Relaxed point defects in NbGe2 (I4/mmm)

Each is one defect in a periodic cell, named by the atoms that it adds and removes. Nearby atoms may have rearranged, and its site needn't be the most stable one. Unless it was free, the lattice is the bulk crystal's, which may come from another functional.

One Nb vacancy (Ge32Nb15), relaxed in r2SCAN:
47
Lattice="6.7737 6.7737 0 -6.7737 6.7737 0 0 -6.7737 8.507" pbc="T T T"
Nb -3.387 3.387 0
Nb 0 3.424 0
Nb 3.387 3.387 0
Nb -3.35 6.774 0
Nb 0 6.774 0
Nb 3.35 6.774 0
Nb 0 10.124 0
Ge -1.672 1.672 1.393
Ge 1.672 1.672 1.393
Ge -5.102 5.102 1.393
Ge -1.694 5.079 1.391
Ge 1.694 5.079 1.391
Ge 5.102 5.102 1.393
Ge -1.694 8.468 1.391
Ge 1.694 8.468 1.391
Ge -3.387 3.387 2.848
Ge 3.387 3.387 2.848
Ge 0 6.774 2.849
Ge 0 3.392 2.862
Ge -3.382 6.774 2.862
Ge 3.382 6.774 2.862
Ge 0 10.156 2.862
Ge 0 0 2.967
Nb -1.693 1.693 4.236
Nb 1.693 1.693 4.236
Nb -5.08 5.08 4.236
Nb 5.08 5.08 4.236
Nb -5.08 1.693 4.271
Nb 5.08 1.693 4.271
Nb -1.693 5.08 4.271
Nb 1.693 5.08 4.271
Ge 0 6.774 5.54
Ge 0 -3.382 5.645
Ge -3.382 0 5.645
Ge 3.382 0 5.645
Ge 0 3.382 5.645
Ge 0 0 5.658
Ge -3.387 3.387 5.659
Ge 3.387 3.387 5.659
Ge -1.694 -1.694 7.116
Ge 1.694 -1.694 7.116
Ge -5.102 1.672 7.114
Ge -1.694 1.694 7.116
Ge 1.694 1.694 7.116
Ge 5.102 1.672 7.114
Ge -1.672 5.102 7.114
Ge 1.672 5.102 7.114

One Ge vacancy (Ge31Nb16), relaxed in r2SCAN:
47
Lattice="6.7737 6.7737 0 -6.7737 6.7737 0 0 -6.7737 8.507" pbc="T T T"
Ge -1.702 1.702 1.374
Ge 1.702 1.702 1.374
Ge -5.072 5.072 1.374
Ge -1.69 5.084 1.388
Ge 1.69 5.084 1.388
Ge 5.072 5.072 1.374
Ge -1.69 8.464 1.388
Ge 1.69 8.464 1.388
Ge -3.387 3.387 2.845
Ge 3.387 3.387 2.845
Ge 0 3.338 2.869
Ge -3.435 6.774 2.869
Ge 0 6.774 2.865
Ge 3.435 6.774 2.869
Ge 0 10.209 2.869
Nb -5.074 1.7 4.248
Nb 5.074 1.7 4.248
Nb -1.7 5.074 4.248
Nb 1.7 5.074 4.248
Nb -1.701 1.701 4.252
Nb 1.701 1.701 4.252
Nb -5.072 5.072 4.252
Nb 5.072 5.072 4.252
Ge 0 0 5.532
Ge 0 -3.393 5.647
Ge -3.393 0 5.647
Ge 3.393 0 5.647
Ge -3.387 3.387 5.641
Ge 0 3.393 5.647
Ge 3.387 3.387 5.641
Ge 0 6.774 5.642
Ge -1.69 -1.69 7.106
Ge 1.69 -1.69 7.106
Ge -5.074 1.7 7.103
Ge -1.69 1.69 7.106
Ge 1.69 1.69 7.106
Ge 5.074 1.7 7.103
Ge -1.7 5.074 7.103
Ge 1.7 5.074 7.103
Nb 0 6.774 8.441
Nb 0 -3.393 8.487
Nb -3.393 0 8.487
Nb 0 0 8.489
Nb 3.393 0 8.487
Nb -3.387 3.387 8.505
Nb 0 3.393 8.487
Nb 3.387 3.387 8.505
